Relaxed structures from a DFT study of these cases:
- an O vacancy with added N near the interface of amorphous Al2O3 on bixbyite In2O3(001)
- an O vacancy near the interface of amorphous Al2O3 on bixbyite In2O3(001)

They can include metastable forms and reference structures, such as a clean host or a free molecule. Learned potentials proposed many of the starting structures, and made any amorphous part.

A periodic cell (Al44In48NO137, charge +4, net moment 1 μB), relaxed in HSE06:
230
Lattice="10.1571 0 0 0 10.1571 0 0 0 26.5713" pbc="T T T"
O 9.652 3.218 0.003
O 6.686 4.123 0.085
O 2.104 4.528 0.155
O 3.879 9.363 0.324
In 0.192 4.942 1.017
In 2.624 7.754 1.01
In 0.207 9.828 1.086
In 7.95 2.72 1.178
In 2.759 2.784 1.184
In 5.322 5.414 1.194
In 7.63 7.733 1.189
In 5.244 0.499 1.302
O 9.31 1.239 2.095
O 1.212 6.418 2.121
O 6.326 9.083 2.14
O 4.257 3.991 2.201
O 3.997 6.752 2.313
O 1.702 9.151 2.421
O 8.817 4.151 2.492
O 6.767 6.305 2.508
O 9.086 8.66 2.476
O 3.661 1.312 2.552
O 6.515 1.715 2.583
O 1.412 3.622 2.606
In 7.833 0.12 3.337
In 2.683 5.214 3.3
In 10.022 2.685 3.675
In 0.481 7.735 3.651
In 5.52 7.723 3.66
In 4.936 2.654 3.751
In 2.667 0.138 3.994
In 7.8 5.206 4.038
O 4.016 8.705 4.742
O 1.362 1.694 4.826
O 6.457 3.651 4.827
O 9.111 6.79 4.797
O 6.796 9.173 4.848
O 8.765 1.264 4.866
O 3.673 4.112 4.891
O 1.735 6.329 4.853
O 6.334 6.414 5.228
O 1.26 9.094 5.205
O 4.118 1.317 5.274
O 9.214 4.013 5.255
In 0.161 0.479 6.204
In 2.703 2.682 6.207
In 7.792 2.677 6.214
In 5.234 4.874 6.215
In 0.166 5.562 6.189
In 2.68 7.753 6.177
In 7.761 7.761 6.186
In 5.245 9.948 6.184
O 6.351 1.338 7.21
O 1.271 4.023 7.195
O 4.104 6.412 7.168
O 9.184 9.109 7.174
O 8.741 6.339 7.549
O 3.657 9.179 7.53
O 1.721 1.268 7.576
O 6.801 4.091 7.572
O 1.345 6.792 7.616
O 6.426 8.738 7.615
O 9.114 1.711 7.652
O 4.034 3.64 7.672
In 7.758 0.151 8.382
In 2.679 5.217 8.368
In 0.497 2.687 8.729
In 4.87 7.773 8.682
In 9.954 7.758 8.696
In 5.585 2.673 8.752
In 2.701 0.146 9.059
In 7.783 5.215 9.061
O 6.408 6.8 9.807
O 1.321 8.741 9.841
O 4.047 1.699 9.94
O 9.121 3.636 9.921
O 3.619 6.361 9.908
O 8.72 9.194 9.929
O 6.805 1.242 10.014
O 1.708 4.123 9.969
O 1.272 1.342 10.337
O 6.387 4.022 10.332
O 9.183 6.418 10.327
O 4.103 9.119 10.32
In 5.209 5.581 11.15
In 2.653 7.778 11.2
In 7.729 7.78 11.203
In 0.126 9.969 11.217
In 5.211 0.48 11.31
In 2.681 2.676 11.255
In 7.782 2.687 11.293
In 0.138 4.866 11.262
O 4.113 4.048 12.125
O 9.231 1.365 12.35
O 1.19 6.401 12.35
O 6.314 9.108 12.327
O 6.763 6.351 12.532
O 3.977 6.828 12.606
O 9.077 8.766 12.642
O 1.662 9.14 12.592
O 1.388 3.626 12.729
O 6.435 1.746 12.786
O 8.796 4.082 12.765
O 3.657 1.302 12.854
In 7.782 0.135 13.39
In 2.697 5.279 13.362
In 4.893 2.867 13.71
In 5.492 7.635 13.753
In 0.379 7.732 13.768
In 10.13 2.65 13.855
In 7.798 5.34 14.059
In 2.591 10.133 14.133
O 3.742 4.236 14.808
O 8.812 7.012 14.828
O 4.209 8.994 14.884
O 8.826 1.136 15.145
O 6.592 3.446 15.077
O 6.865 9.173 15.079
O 1.322 1.442 15.188
O 6.113 6.105 15.191
O 2.137 6.35 15.228
O 1.109 8.954 15.355
O 9.195 3.805 15.58
O 4.557 1.366 15.704
Al 7.939 2.539 15.84
Al 5.389 9.755 15.881
Al 7.989 8.081 15.996
Al 0.075 0.143 16.122
Al 6.016 4.71 16.264
Al 3.022 5.007 16.275
O 1.494 4.008 16.418
N 3.708 1.664 16.57
Al 1.642 7.272 16.69
Al 1.761 2.296 16.835
Al 10.064 4.75 16.879
O 9.144 9.069 16.906
O 4.576 4.209 17.139
O 0.052 6.503 17.183
O 7.344 2.119 17.428
O 7.477 4.829 17.372
O 7.036 7.588 17.377
O 0.607 1.131 17.562
O 2.858 6.201 17.639
O 5.647 9.906 17.55
O 1.407 8.555 17.944
Al 7.5 6.244 18.44
Al 9.821 8.135 18.373
O 2.355 2.922 18.507
O 9.726 3.958 18.485
Al 6.505 0.94 18.647
Al 4.109 3.315 18.593
Al 7.967 3.34 18.649
Al 5.904 8.369 18.655
O 4.15 8.137 18.941
Al 0.72 0.752 19.327
O 4.962 1.885 19.3
Al 2.561 8.782 19.266
Al 3.523 6.39 19.367
O 6.131 6.681 19.421
O 8.821 6.961 19.448
Al 1.06 3.633 19.563
O 6.851 9.578 19.606
O 9.728 9.55 19.617
O 2.431 0.315 19.707
O 6.828 4.129 19.715
O 4.169 4.665 19.697
O 7.69 1.784 19.814
O 2.057 7.326 20.123
O 0.273 2.197 20.264
O 1.815 4.814 20.625
Al 5.845 5.422 20.674
Al 8.264 9.814 20.693
Al 3.922 1.06 20.758
Al 6.453 2.71 20.903
O 4.278 6.404 21.194
Al 8.462 6.797 21.265
O 3.053 2.475 21.486
Al 3.588 4.266 21.507
Al 1.488 6.37 21.507
O 5.561 1.282 21.658
Al 9.293 2.348 21.697
O 3.708 9.543 21.742
O 5.386 4.001 21.79
O 7.17 5.789 21.829
O 7.882 8.407 21.79
O 9.084 0.599 22.014
O 7.763 3.083 22.043
O 9.945 6.157 21.983
Al 3.949 7.791 22.217
O 0.196 3.437 22.612
O 2.309 7.372 22.75
O 1.435 0.946 22.924
Al 1.88 2.823 22.931
Al 6.835 4.265 23.125
O 2.778 4.485 23.068
Al 2.892 0.011 23.186
Al 10.106 0.078 23.41
Al 5.703 1.193 23.419
Al 9.879 4.999 23.43
Al 6.977 8.344 23.358
O 5.231 7.848 23.472
O 0.048 8.574 23.949
O 6.897 10.06 23.969
O 4.091 0.914 24.09
O 6.191 2.72 24.106
O 8.321 4.72 24.16
O 5.911 5.35 24.289
O 0.864 5.84 24.5
O 7.87 7.355 24.471
Al 1.72 7.629 24.515
O 2.533 9.266 24.601
O 1.715 3.005 24.688
O 9.465 1.076 24.773
Al 4.926 6.691 24.875
Al 2.458 4.796 24.958
O 3.196 6.653 25.23
Al 7.89 0.425 25.382
Al 7.422 5.721 25.391
Al 9.391 7.796 25.409
Al 0.491 2.187 25.614
O 4.293 4.324 25.568
Al 3.23 0.388 25.747
Al 5.577 2.969 25.739
O 6.019 6.812 26.323
O 0.895 8.021 26.279
O 8.576 9.212 26.325
O 6.853 1.399 26.395
O 1.596 1.072 26.547
O 4.265 1.87 26.473
O 8.793 6.358 26.553
